Relaxed structures from a DFT study of an adatom of C on free-standing monolayer 1T-SnS2

They can include metastable forms and reference structures, such as a clean host or a free molecule. Learned potentials proposed many of the starting structures, and made any amorphous part.

A slab (CS72Sn36, charge +2), relaxed in HSE06:
109
Lattice="21.9573 0 0 -10.9787 19.0156 0 0 0 19" pbc="T T F"
S 5.605 1.135 7.002
S 12.796 13.59 7.001
S 9.189 1.065 7.135
S 7.342 4.253 7.147
S 10.965 10.526 7.146
S 14.649 10.521 7.135
S -5.504 13.733 7.138
S -7.385 16.939 7.149
S -3.669 16.911 7.138
S 12.824 1.054 7.178
S 16.466 1.055 7.192
S 20.106 1.066 7.193
S 0.006 4.2 7.221
S 3.649 4.212 7.188
S 10.996 4.227 7.161
S 14.646 4.219 7.18
S 18.296 4.224 7.192
S -1.825 7.382 7.201
S 1.827 7.383 7.206
S 5.487 7.392 7.191
S 9.152 7.39 7.171
S 12.814 7.375 7.161
S 16.476 7.379 7.177
S -3.659 10.557 7.177
S 0 10.559 7.196
S 3.658 10.563 7.201
S 7.318 10.563 7.191
S -1.835 13.734 7.174
S 1.832 13.732 7.196
S 5.495 13.738 7.206
S 9.153 13.745 7.188
S 0.004 16.902 7.177
S 3.671 16.901 7.201
S 7.342 16.906 7.221
S 1.786 0.986 7.268
S 11.016 16.972 7.268
Sn 12.795 15.597 8.35
Sn 3.866 0.132 8.35
Sn 7.391 0.01 8.559
Sn 11.001 0 8.62
Sn 5.536 3.234 8.587
Sn 9.177 3.181 8.599
Sn 12.815 3.168 8.63
Sn 16.454 3.175 8.645
Sn -3.665 6.344 8.646
Sn 10.986 6.331 8.623
Sn 14.64 6.33 8.63
Sn 3.663 6.358 8.648
Sn 7.334 6.353 8.629
Sn -1.826 9.507 8.643
Sn 5.484 9.508 8.646
Sn 9.141 9.484 8.629
Sn 12.81 9.474 8.599
Sn 16.478 9.484 8.62
Sn 10.944 12.601 8.586
Sn 14.663 12.606 8.559
Sn -3.648 12.666 8.616
Sn 0.003 12.673 8.643
Sn 7.302 12.66 8.648
Sn -5.472 15.834 8.574
Sn -1.817 15.838 8.616
Sn 1.83 15.84 8.644
Sn 3.65 19.013 8.646
Sn 18.249 0.008 8.653
Sn 21.841 0.065 8.674
Sn 1.836 3.203 8.674
Sn 20.095 3.203 8.653
Sn -0.001 6.351 8.662
Sn 1.829 9.512 8.655
Sn 3.653 12.672 8.655
Sn 5.476 15.837 8.663
Sn 9.12 15.82 8.674
S 3.685 2.034 10.011
S 7.306 2.095 10.019
S 12.815 11.637 10.018
S -7.394 14.841 9.964
S 11.057 14.804 10.011
S -5.573 17.995 9.964
S 0.007 2.108 10.13
S 10.97 2.107 10.069
S 14.637 2.108 10.094
S 18.302 2.108 10.102
S -1.826 5.281 10.112
S 1.844 5.279 10.118
S 5.494 5.271 10.084
S 9.15 5.271 10.071
S 12.809 5.279 10.08
S 16.469 5.281 10.094
S 3.661 8.45 10.105
S 7.322 8.447 10.093
S -3.662 8.457 10.093
S -0.001 8.454 10.108
S 10.987 8.452 10.071
S 14.637 8.458 10.069
S -5.503 11.638 10.058
S -1.841 11.629 10.088
S 1.824 11.621 10.105
S 5.49 11.616 10.105
S 9.159 11.618 10.084
S -3.692 14.806 10.055
S -0.015 14.792 10.088
S 3.655 14.786 10.108
S 7.327 14.776 10.118
S -1.854 17.959 10.058
S 1.821 17.955 10.093
S 5.49 17.953 10.112
S 9.154 17.952 10.13
C -9.616 18.225 10.563
S -9.223 17.995 11.999

A slab (CS72Sn36, charge +1, net moment 1 μB), relaxed in HSE06:
109
Lattice="21.9573 0 0 -10.9787 19.0156 0 0 0 19" pbc="T T F"
S 1.932 1.124 7.521
S 5.519 1.061 7.628
S 3.669 4.249 7.639
S 7.327 4.227 7.644
S -1.823 7.403 7.647
S 9.142 7.387 7.645
S 12.804 7.384 7.617
S 16.473 7.401 7.618
S 10.969 10.539 7.622
S -3.646 10.578 7.634
S 14.64 10.57 7.609
S -5.484 13.744 7.634
S 12.796 13.743 7.637
S -7.336 16.908 7.642
S 12.829 1.039 7.72
S 9.168 1.051 7.667
S -0.015 4.216 7.675
S 10.982 4.213 7.654
S 14.633 4.214 7.656
S 18.304 4.224 7.67
S 1.833 7.404 7.667
S 5.488 7.402 7.665
S 0.015 10.583 7.676
S 3.667 10.587 7.711
S 7.303 10.563 7.692
S -1.809 13.745 7.674
S 9.124 13.698 7.705
S 1.857 13.754 7.743
S -3.648 16.907 7.658
S 0.03 16.902 7.715
S 16.488 1.023 7.802
S 20.063 1.003 7.825
S 5.504 13.778 7.812
S 3.712 16.901 7.826
S 10.876 16.9 7.8
S 7.387 16.949 8.037
Sn 0.187 0.132 8.887
Sn 3.72 0.005 9.067
Sn 7.338 0.002 9.105
Sn 1.854 3.228 9.091
Sn 5.505 3.179 9.086
Sn 9.151 3.17 9.109
Sn 12.797 3.176 9.133
Sn 16.437 3.229 9.141
Sn 7.32 6.332 9.107
Sn 10.978 6.332 9.091
Sn -3.665 6.362 9.088
Sn -0.002 6.363 9.108
Sn 3.665 6.351 9.113
Sn 14.634 6.358 9.074
Sn -5.485 9.515 9.065
Sn -1.827 9.521 9.1
Sn 1.828 9.515 9.133
Sn 5.48 9.488 9.144
Sn 9.147 9.478 9.108
Sn 12.822 9.488 9.062
Sn 11.009 12.6 9.085
Sn -7.307 12.669 9.069
Sn -3.651 12.68 9.096
Sn 0.002 12.682 9.149
Sn -9.129 15.828 9.113
Sn -5.473 15.841 9.091
Sn -1.823 15.847 9.132
Sn 10.973 0.003 9.153
Sn 14.604 0.013 9.245
Sn -1.848 3.21 9.166
Sn 7.291 12.609 9.202
Sn 3.654 12.672 9.206
Sn 9.147 15.634 9.247
Sn 1.828 15.849 9.214
Sn 18.199 0.107 9.419
Sn 5.477 15.843 9.352
S 0.022 2.057 10.528
S 3.649 2.104 10.515
S 12.809 5.305 10.546
S 10.994 8.445 10.534
S -3.665 8.467 10.536
S 14.641 8.466 10.519
S -5.493 11.624 10.528
S 12.835 11.589 10.526
S -7.311 14.791 10.543
S -9.194 18.006 10.496
S -5.5 17.958 10.545
S 7.307 2.113 10.551
S 10.962 2.126 10.583
S 14.616 2.163 10.62
S -1.821 5.321 10.573
S 1.827 5.284 10.565
S 5.486 5.271 10.554
S 9.149 5.282 10.552
S 16.445 5.353 10.551
S 3.65 8.434 10.586
S 7.325 8.431 10.571
S -0.007 8.459 10.567
S -1.843 11.621 10.567
S 1.814 11.607 10.616
S 5.477 11.568 10.643
S 9.181 11.58 10.574
S 11.065 14.668 10.598
S -3.67 14.789 10.558
S -0.022 14.785 10.617
S -1.851 17.961 10.583
S 18.228 2.312 10.669
S 7.325 14.679 10.74
S 3.629 14.763 10.711
S 1.785 17.969 10.657
S 5.4 17.979 10.794
C 8.637 18.564 11.02
S 9.47 17.335 11.479

A slab (CS72Sn36, charge +1, net moment 1 μB), relaxed in HSE06:
109
Lattice="21.9573 0 0 -10.9787 19.0156 0 0 0 19" pbc="T T F"
S 3.801 4.298 7.629
S 9.157 13.576 7.627
S 14.563 4.269 7.733
S -3.645 10.563 7.743
S -5.468 13.726 7.735
S -1.807 13.721 7.742
S -7.298 16.891 7.748
S -3.643 16.889 7.736
S 0.008 16.891 7.743
S 1.842 1.043 7.822
S 16.4 0.973 7.767
S 5.493 1.054 7.767
S 9.143 1.058 7.757
S 12.768 1.059 7.755
S 7.348 4.227 7.762
S 10.97 4.229 7.778
S 18.336 4.327 7.767
S -1.808 7.398 7.771
S 1.841 7.377 7.773
S 5.514 7.407 7.765
S 9.158 7.39 7.771
S 12.802 7.4 7.777
S 16.446 7.429 7.755
S 7.321 10.536 7.763
S 10.992 10.538 7.759
S 0.023 10.556 7.76
S 3.678 10.553 7.779
S 14.635 10.569 7.755
S 1.848 13.717 7.76
S 5.511 13.732 7.77
S 12.813 13.732 7.765
S 3.668 16.882 7.769
S 10.997 16.9 7.821
S -0.021 4.14 7.857
S 7.383 16.965 7.855
S 19.99 1.136 8.058
Sn 9.199 15.608 8.949
Sn 2.061 3.246 8.95
Sn 16.335 3.246 9.129
Sn 5.558 3.155 9.207
Sn 9.156 3.163 9.232
Sn 12.767 3.165 9.238
Sn 7.34 6.338 9.224
Sn 10.98 6.338 9.239
Sn -3.697 6.409 9.222
Sn 0.008 6.366 9.239
Sn 3.697 6.371 9.206
Sn 14.621 6.377 9.238
Sn -5.486 9.531 9.202
Sn -1.819 9.52 9.206
Sn 1.836 9.515 9.224
Sn 5.502 9.501 9.235
Sn 9.16 9.491 9.222
Sn 12.818 9.505 9.23
Sn 7.309 12.629 9.204
Sn 11.026 12.625 9.204
Sn -7.288 12.666 9.197
Sn -3.642 12.673 9.188
Sn 0.009 12.672 9.207
Sn 3.657 12.668 9.223
Sn -9.092 15.826 9.238
Sn -5.462 15.83 9.191
Sn -1.817 15.833 9.188
Sn 1.825 15.831 9.205
Sn 5.47 15.826 9.236
Sn -7.273 18.976 9.238
Sn -3.634 18.994 9.199
Sn -0.018 19.001 9.203
Sn 3.58 19.013 9.221
Sn 18.129 0.026 9.293
Sn 20.02 3.303 9.294
Sn -10.899 18.969 9.484
S 3.624 2.155 10.618
S 1.846 5.19 10.597
S 5.487 5.269 10.649
S 9.159 11.63 10.646
S -3.639 14.778 10.644
S 7.408 14.822 10.595
S 10.925 14.8 10.616
S 7.321 2.102 10.677
S 10.954 2.098 10.681
S 14.552 2.089 10.682
S 9.144 5.282 10.684
S 12.801 5.286 10.682
S -1.847 5.379 10.708
S 16.445 5.368 10.683
S 3.663 8.44 10.681
S 7.326 8.448 10.681
S -3.655 8.49 10.667
S 0.025 8.454 10.682
S 10.976 8.456 10.683
S 14.639 8.481 10.68
S -5.467 11.619 10.654
S -1.815 11.62 10.656
S 1.839 11.616 10.675
S 5.502 11.625 10.68
S 12.819 11.625 10.675
S -7.279 14.74 10.658
S 0.008 14.778 10.655
S 3.67 14.767 10.68
S -5.426 17.949 10.659
S -1.817 17.94 10.654
S 1.8 17.936 10.666
S 5.397 17.925 10.706
S -8.893 17.811 10.784
S 18.418 2.043 10.995
S -0.581 2.022 11.32
S 8.935 18.507 11.318
C 19.91 1.181 11.373

A slab (CS72Sn36), relaxed in HSE06:
109
Lattice="21.9573 0 0 -10.9787 19.0156 0 0 0 19" pbc="T T F"
S 5.605 1.131 7.606
S 9.182 1.063 7.713
S 10.984 4.232 7.73
S 14.643 4.214 7.741
S 18.296 4.203 7.748
S 7.325 4.251 7.728
S -1.829 7.401 7.69
S 1.831 7.402 7.721
S 5.489 7.402 7.745
S 12.798 7.401 7.738
S 16.456 7.391 7.7
S -3.662 10.573 7.688
S 0.008 10.576 7.704
S 3.668 10.578 7.747
S 14.615 10.57 7.74
S -5.505 13.737 7.737
S -1.827 13.739 7.708
S 1.844 13.742 7.744
S -3.673 16.9 7.729
S 0.012 16.907 7.734
S 16.497 1.032 7.82
S 12.829 1.052 7.751
S 0.007 4.226 7.751
S 3.638 4.221 7.761
S 9.146 7.408 7.752
S 7.316 10.582 7.791
S 10.963 10.585 7.803
S 5.503 13.747 7.821
S 3.682 16.899 7.796
S 1.78 1.02 7.908
S 20.17 0.994 7.949
S 9.146 13.768 7.912
S 12.776 13.752 7.883
S -7.381 16.904 7.867
S 7.354 16.895 7.931
S 10.989 16.934 8.139
Sn 3.846 0.12 8.953
Sn -3.664 6.357 9.15
Sn -5.482 9.501 9.148
Sn -1.832 9.513 9.136
Sn 7.373 0.001 9.153
Sn 10.994 0.002 9.187
Sn 14.634 0 9.239
Sn -1.85 3.215 9.242
Sn 5.502 3.219 9.184
Sn 9.159 3.179 9.173
Sn 12.81 3.171 9.193
Sn 16.461 3.17 9.225
Sn 7.319 6.349 9.197
Sn 10.978 6.339 9.194
Sn 14.635 6.337 9.175
Sn -0.008 6.35 9.164
Sn 3.652 6.352 9.185
Sn 1.826 9.515 9.169
Sn 5.481 9.51 9.208
Sn 9.134 9.494 9.232
Sn 12.804 9.497 9.215
Sn -7.296 12.639 9.233
Sn -3.657 12.676 9.154
Sn 0 12.68 9.165
Sn 3.654 12.679 9.219
Sn -5.49 15.831 9.214
Sn -1.822 15.843 9.166
Sn 1.83 15.846 9.206
Sn 1.804 3.187 9.262
Sn 10.94 12.633 9.333
Sn 7.306 12.67 9.29
Sn 5.48 15.845 9.301
Sn 18.274 0 9.367
Sn 12.775 15.705 9.445
Sn 9.127 15.837 9.47
Sn 21.881 0.069 9.594
S 3.698 2.055 10.611
S 7.325 2.11 10.602
S 10.97 2.117 10.632
S 5.488 5.289 10.649
S 9.147 5.275 10.637
S 12.807 5.283 10.635
S 16.464 5.309 10.626
S -1.865 5.371 10.63
S 14.653 8.441 10.624
S -3.659 8.465 10.594
S -0.01 8.466 10.605
S 3.647 8.456 10.639
S -5.449 11.573 10.624
S -1.832 11.62 10.6
S 1.81 11.617 10.634
S -3.633 14.794 10.624
S -0.01 14.787 10.629
S -5.509 18.024 10.581
S -1.83 17.963 10.627
S 14.614 2.129 10.668
S 18.258 2.168 10.724
S 1.838 5.325 10.651
S 7.3 8.428 10.666
S 10.978 8.428 10.662
S 9.11 11.544 10.74
S 5.458 11.598 10.691
S 12.83 11.573 10.701
S -7.154 14.646 10.748
S 3.62 14.779 10.693
S 1.802 17.96 10.662
S -0.083 2.364 10.78
S 7.252 14.748 10.803
S 5.418 17.966 10.753
S 10.895 14.632 10.888
S 9.002 17.95 10.934
C -9.592 18.744 11.194
S -8.817 17.381 11.394

A slab (CS72Sn36), relaxed in HSE06:
109
Lattice="21.9573 0 0 -10.9787 19.0156 0 0 0 19" pbc="T T F"
S 5.605 1.129 7.596
S 12.83 1.048 7.739
S 9.182 1.059 7.701
S 0.008 4.22 7.748
S 7.325 4.247 7.717
S 10.986 4.227 7.717
S 14.645 4.21 7.731
S 18.299 4.198 7.743
S -1.826 7.396 7.684
S 1.832 7.397 7.715
S 5.489 7.397 7.736
S 9.147 7.404 7.739
S 12.8 7.397 7.724
S 16.46 7.386 7.689
S -3.659 10.568 7.678
S 0.01 10.57 7.696
S 3.669 10.573 7.737
S 14.617 10.566 7.726
S -5.503 13.733 7.723
S -1.825 13.734 7.697
S 1.846 13.738 7.734
S -3.671 16.897 7.718
S 0.013 16.903 7.722
S 16.5 1.029 7.813
S 3.639 4.215 7.754
S 7.317 10.578 7.779
S 10.964 10.583 7.79
S 5.504 13.744 7.81
S 3.684 16.895 7.786
S 1.777 1.011 7.91
S 9.147 13.767 7.903
S 12.777 13.752 7.872
S -7.377 16.9 7.853
S 7.356 16.893 7.925
S 20.172 0.99 7.951
S 10.988 16.935 8.138
Sn 3.849 0.116 8.943
Sn -3.663 6.352 9.143
Sn -5.481 9.497 9.137
Sn -1.83 9.509 9.128
Sn -3.655 12.672 9.142
Sn -3.603 19.013 9.142
Sn -1.848 3.21 9.241
Sn 5.504 3.215 9.175
Sn 9.161 3.175 9.16
Sn 12.811 3.167 9.181
Sn 16.462 3.166 9.217
Sn -0.007 6.346 9.159
Sn 3.654 6.348 9.178
Sn 7.321 6.345 9.186
Sn 10.98 6.335 9.18
Sn 14.636 6.333 9.163
Sn 1.828 9.51 9.162
Sn 5.483 9.507 9.198
Sn 9.135 9.491 9.219
Sn 12.805 9.494 9.2
Sn -7.295 12.635 9.218
Sn 0.002 12.675 9.155
Sn 3.656 12.675 9.209
Sn -5.488 15.826 9.202
Sn -1.82 15.838 9.154
Sn 1.832 15.842 9.195
Sn 0.016 19.013 9.175
Sn 3.656 19.012 9.228
Sn 1.806 3.184 9.256
Sn 10.942 12.632 9.322
Sn 7.308 12.667 9.279
Sn 5.481 15.842 9.291
Sn 12.781 15.706 9.435
Sn 7.294 19.012 9.362
Sn 9.129 15.833 9.465
Sn 21.878 0.064 9.605
S 3.701 2.052 10.604
S 7.327 2.106 10.591
S 10.971 2.113 10.62
S 1.841 5.322 10.646
S 5.491 5.285 10.64
S 9.149 5.271 10.625
S 12.808 5.28 10.622
S 16.464 5.306 10.617
S -1.864 5.367 10.626
S 10.98 8.424 10.648
S 14.654 8.438 10.611
S -3.658 8.461 10.585
S -0.008 8.463 10.598
S 3.649 8.453 10.631
S -5.448 11.569 10.611
S -1.831 11.617 10.59
S 1.811 11.614 10.625
S -3.63 14.789 10.612
S -0.008 14.783 10.618
S -5.508 18.018 10.571
S -1.829 17.958 10.615
S 14.613 2.125 10.658
S 18.257 2.164 10.72
S 7.302 8.424 10.654
S 9.112 11.54 10.727
S 5.46 11.594 10.68
S 12.832 11.57 10.687
S -7.148 14.639 10.736
S 3.621 14.775 10.682
S 1.802 17.956 10.651
S 5.415 17.962 10.744
S -0.079 2.362 10.78
S 7.252 14.742 10.794
S 10.898 14.628 10.879
S 8.995 17.944 10.934
C -9.618 18.72 11.222
S -8.829 17.364 11.404

A slab (CS72Sn36, charge -1, net moment 1 μB), relaxed in HSE06:
109
Lattice="21.9573 0 0 -10.9787 19.0156 0 0 0 19" pbc="T T F"
S 9.139 1.066 7.633
S 12.812 1.063 7.623
S 10.961 4.233 7.644
S -1.816 7.38 7.645
S 12.793 7.406 7.644
S 16.464 7.389 7.623
S -3.647 10.548 7.592
S 0.021 10.547 7.611
S 14.625 10.567 7.633
S -5.473 13.715 7.614
S -1.806 13.719 7.581
S 1.855 13.724 7.611
S -3.636 16.897 7.613
S 0.021 16.899 7.592
S 3.68 16.898 7.644
S 5.469 1.063 7.728
S 16.492 1.055 7.714
S 7.283 4.219 7.703
S 14.641 4.224 7.651
S 18.311 4.205 7.714
S 1.836 7.376 7.685
S 5.48 7.385 7.693
S 9.133 7.404 7.675
S 3.675 10.555 7.652
S 7.323 10.577 7.693
S 10.966 10.598 7.702
S 5.508 13.738 7.685
S 12.792 13.747 7.727
S -7.262 16.869 7.685
S 0.01 4.206 7.786
S 3.62 4.194 7.788
S 9.157 13.784 7.787
S 7.341 16.904 7.785
S 1.749 1.013 8.016
S 20.182 1.025 7.954
S 10.977 16.994 8.016
Sn -3.643 12.665 9.036
Sn 0.011 12.671 9.041
Sn -1.811 15.838 9.036
Sn 14.617 -0.001 9.098
Sn 9.137 3.169 9.108
Sn 12.796 3.175 9.085
Sn 7.312 6.337 9.139
Sn 10.97 6.343 9.102
Sn 14.627 6.346 9.086
Sn -3.669 6.358 9.099
Sn -5.484 9.509 9.058
Sn -1.825 9.503 9.057
Sn 1.835 9.502 9.094
Sn 5.491 9.507 9.126
Sn 9.147 9.514 9.139
Sn 12.803 9.517 9.108
Sn -7.289 12.664 9.103
Sn 3.667 12.675 9.093
Sn -5.454 15.826 9.091
Sn 1.836 15.844 9.057
Sn -3.634 18.996 9.103
Sn 0.002 19.01 9.058
Sn 5.47 3.166 9.217
Sn 16.454 3.177 9.15
Sn -0.004 6.338 9.152
Sn 3.654 6.332 9.168
Sn 7.322 12.685 9.167
Sn 10.972 12.695 9.216
Sn -9.1 15.801 9.198
Sn 5.488 15.85 9.151
Sn -7.257 18.996 9.199
Sn -1.853 3.216 9.266
Sn 1.807 3.159 9.336
Sn 9.146 15.871 9.335
Sn 7.267 19.012 9.265
Sn 21.823 0.078 9.674
S 10.978 2.106 10.527
S 12.799 5.287 10.538
S -3.669 8.48 10.52
S -0.009 8.482 10.548
S 14.643 8.455 10.527
S -5.453 11.587 10.514
S -1.817 11.617 10.493
S 1.821 11.626 10.524
S -3.605 14.758 10.5
S 0.009 14.781 10.493
S 3.629 14.782 10.547
S -1.783 17.944 10.514
S 1.801 17.953 10.519
S 7.356 2.096 10.583
S 14.591 2.121 10.555
S 5.51 5.307 10.625
S 9.159 5.281 10.565
S 16.437 5.319 10.555
S -1.893 5.391 10.618
S 10.985 8.443 10.565
S 3.658 8.473 10.577
S 7.318 8.452 10.583
S 5.469 11.611 10.577
S 9.138 11.59 10.624
S 12.842 11.597 10.582
S -7.182 14.682 10.599
S -5.327 17.893 10.6
S 5.363 17.959 10.617
S 3.705 2.136 10.723
S 18.21 2.163 10.673
S 1.832 5.355 10.66
S 10.983 14.739 10.722
S 7.258 14.751 10.66
S -0.101 2.402 10.859
S 8.848 17.902 10.858
S -8.631 17.661 11.081
C -10.016 18.455 11.419

A slab (CS72Sn36, charge -1, net moment 1 μB), relaxed in HSE06:
109
Lattice="21.9573 0 0 -10.9787 19.0156 0 0 0 19" pbc="T T F"
S 20.124 1.222 7.623
S 0.016 4.302 7.649
S -1.831 7.459 7.644
S 9.151 1.035 7.736
S 3.654 4.217 7.685
S 7.313 4.195 7.697
S 10.986 4.193 7.701
S 14.642 4.214 7.692
S 18.277 4.3 7.653
S 1.837 7.438 7.652
S 5.487 7.379 7.668
S 9.148 7.364 7.678
S 12.809 7.376 7.666
S 16.459 7.435 7.651
S 7.313 10.533 7.694
S 10.981 10.531 7.689
S -3.662 10.611 7.676
S 0.004 10.613 7.682
S 3.658 10.583 7.688
S 14.638 10.58 7.677
S -5.498 13.759 7.725
S -1.828 13.766 7.722
S 1.839 13.761 7.74
S -3.672 16.906 7.748
S 1.789 1.045 7.759
S 5.452 1.03 7.75
S 12.846 1.029 7.762
S 16.503 1.044 7.771
S 5.486 13.74 7.767
S 9.145 13.686 7.787
S 12.808 13.738 7.752
S -7.365 16.898 7.788
S 0.017 16.906 7.757
S 3.704 16.898 7.806
S 7.395 16.832 7.922
S 10.897 16.831 7.914
Sn -1.831 3.239 9.1
Sn 1.806 3.217 9.145
Sn 3.649 6.347 9.114
Sn 7.312 6.312 9.13
Sn 10.983 6.312 9.131
Sn 14.647 6.346 9.116
Sn -3.662 6.383 9.096
Sn 0 6.383 9.095
Sn -5.493 9.527 9.114
Sn -1.83 9.541 9.112
Sn 1.832 9.527 9.121
Sn 5.475 9.481 9.13
Sn 9.148 9.465 9.143
Sn 12.821 9.481 9.123
Sn 18.375 0.108 9.221
Sn 21.878 0.107 9.213
Sn 5.469 3.155 9.159
Sn 9.148 3.152 9.159
Sn 12.827 3.155 9.169
Sn 16.489 3.217 9.155
Sn 7.296 12.604 9.192
Sn 11 12.604 9.183
Sn -3.666 12.699 9.156
Sn 0.005 12.699 9.164
Sn 3.67 12.678 9.18
Sn 14.626 12.678 9.163
Sn -5.516 15.855 9.202
Sn -1.831 15.859 9.194
Sn 1.855 15.855 9.219
Sn -7.381 19.008 9.242
Sn -3.679 19.014 9.191
Sn 0.018 19.014 9.2
Sn 5.53 15.841 9.296
Sn 12.766 15.841 9.28
Sn 3.719 19.009 9.258
Sn 9.149 15.672 9.364
C 9.15 18.576 10.372
S -1.831 5.365 10.545
S 3.641 2.15 10.623
S 7.313 2.119 10.619
S 10.98 2.12 10.625
S 14.655 2.152 10.636
S 0.009 2.31 10.619
S 18.289 2.312 10.625
S 5.48 5.282 10.579
S 9.148 5.269 10.587
S 12.815 5.285 10.583
S 1.84 5.35 10.57
S 16.456 5.353 10.574
S 3.652 8.444 10.574
S 7.31 8.408 10.579
S 10.988 8.41 10.576
S 14.644 8.447 10.569
S -3.663 8.487 10.559
S -0.001 8.485 10.561
S 5.464 11.534 10.621
S 9.151 11.52 10.62
S 12.834 11.536 10.61
S -5.491 11.618 10.594
S -1.833 11.631 10.594
S 1.827 11.616 10.605
S -3.663 14.792 10.632
S -0.003 14.792 10.641
S -1.833 17.966 10.642
S 7.246 14.581 10.738
S 11.056 14.581 10.729
S -7.312 14.765 10.659
S 3.652 14.765 10.677
S -9.184 17.968 10.697
S -5.497 17.964 10.656
S 1.834 17.966 10.671
S 5.525 17.97 10.711
S 9.154 17.261 11.377

A slab (CS72Sn36, charge -2), relaxed in HSE06:
109
Lattice="21.9573 0 0 -10.9787 19.0156 0 0 0 19" pbc="T T F"
S -3.634 10.538 7.608
S 0.028 10.542 7.617
S -5.45 13.696 7.634
S -1.782 13.708 7.589
S 1.864 13.723 7.617
S -7.176 16.818 7.636
S -3.606 16.89 7.635
S 0.036 16.895 7.608
S 9.134 1.063 7.671
S 12.807 1.067 7.651
S 16.474 1.064 7.728
S 7.278 4.211 7.738
S 10.954 4.235 7.681
S 14.631 4.231 7.681
S 18.295 4.218 7.729
S -1.821 7.382 7.656
S 1.841 7.377 7.69
S 5.481 7.384 7.705
S 9.134 7.404 7.702
S 12.789 7.413 7.68
S 16.459 7.393 7.65
S 3.681 10.553 7.656
S 7.325 10.578 7.704
S 10.972 10.607 7.735
S 14.626 10.574 7.669
S 5.511 13.735 7.689
S 3.677 16.904 7.656
S 5.489 1.059 7.759
S 0.008 4.217 7.794
S 3.619 4.197 7.799
S 12.806 13.734 7.754
S 9.154 13.785 7.797
S 7.332 16.902 7.794
S 20.159 1.039 7.95
S 1.692 1.047 8.015
S 10.92 17.028 8.012
Sn 0.019 12.667 9.046
Sn 14.615 0.001 9.12
Sn 9.125 3.16 9.147
Sn 12.788 3.177 9.119
Sn 10.966 6.347 9.136
Sn -3.671 6.36 9.12
Sn 14.622 6.354 9.119
Sn -5.48 9.513 9.086
Sn -1.821 9.5 9.069
Sn 1.839 9.498 9.097
Sn 5.495 9.506 9.133
Sn 12.805 9.534 9.145
Sn -7.271 12.68 9.144
Sn -3.63 12.66 9.055
Sn 3.674 12.676 9.096
Sn -5.435 15.816 9.118
Sn -1.799 15.831 9.056
Sn 1.842 15.844 9.068
Sn -3.637 18.973 9.147
Sn 0.001 19.006 9.086
Sn 16.448 3.182 9.173
Sn -0.007 6.337 9.16
Sn 3.651 6.324 9.177
Sn 7.307 6.332 9.161
Sn 9.15 9.523 9.16
Sn 7.329 12.694 9.175
Sn -9.066 15.834 9.19
Sn 5.489 15.855 9.159
Sn -7.265 18.952 9.198
Sn 18.242 0.001 9.271
Sn 5.448 3.145 9.255
Sn -1.858 3.219 9.271
Sn 10.979 12.726 9.25
Sn 1.802 3.155 9.354
Sn 9.149 15.879 9.353
Sn 21.825 0.078 9.645
S -3.66 8.473 10.541
S -5.438 11.569 10.544
S -1.798 11.604 10.507
S 1.829 11.622 10.528
S -3.57 14.738 10.519
S 0.031 14.772 10.507
S -1.757 17.941 10.545
S 1.813 17.95 10.541
S 7.354 2.089 10.622
S 10.977 2.11 10.562
S 14.588 2.124 10.58
S 5.505 5.313 10.642
S 9.156 5.283 10.596
S 12.795 5.291 10.572
S 16.434 5.322 10.58
S -1.901 5.391 10.632
S 10.982 8.447 10.595
S -0.007 8.482 10.556
S 3.659 8.473 10.582
S 7.315 8.455 10.598
S 14.641 8.456 10.561
S 5.473 11.613 10.582
S 9.132 11.594 10.64
S 12.847 11.604 10.618
S -7.094 14.65 10.649
S 3.631 14.783 10.556
S 5.36 17.967 10.632
S 18.197 2.173 10.687
S 1.821 5.364 10.67
S 7.247 14.758 10.669
S -5.249 17.83 10.653
S 3.675 2.194 10.763
S 10.923 14.738 10.757
S -0.12 2.39 10.861
S 8.85 17.925 10.86
S -8.681 17.682 11.136
C -10.038 18.473 11.411
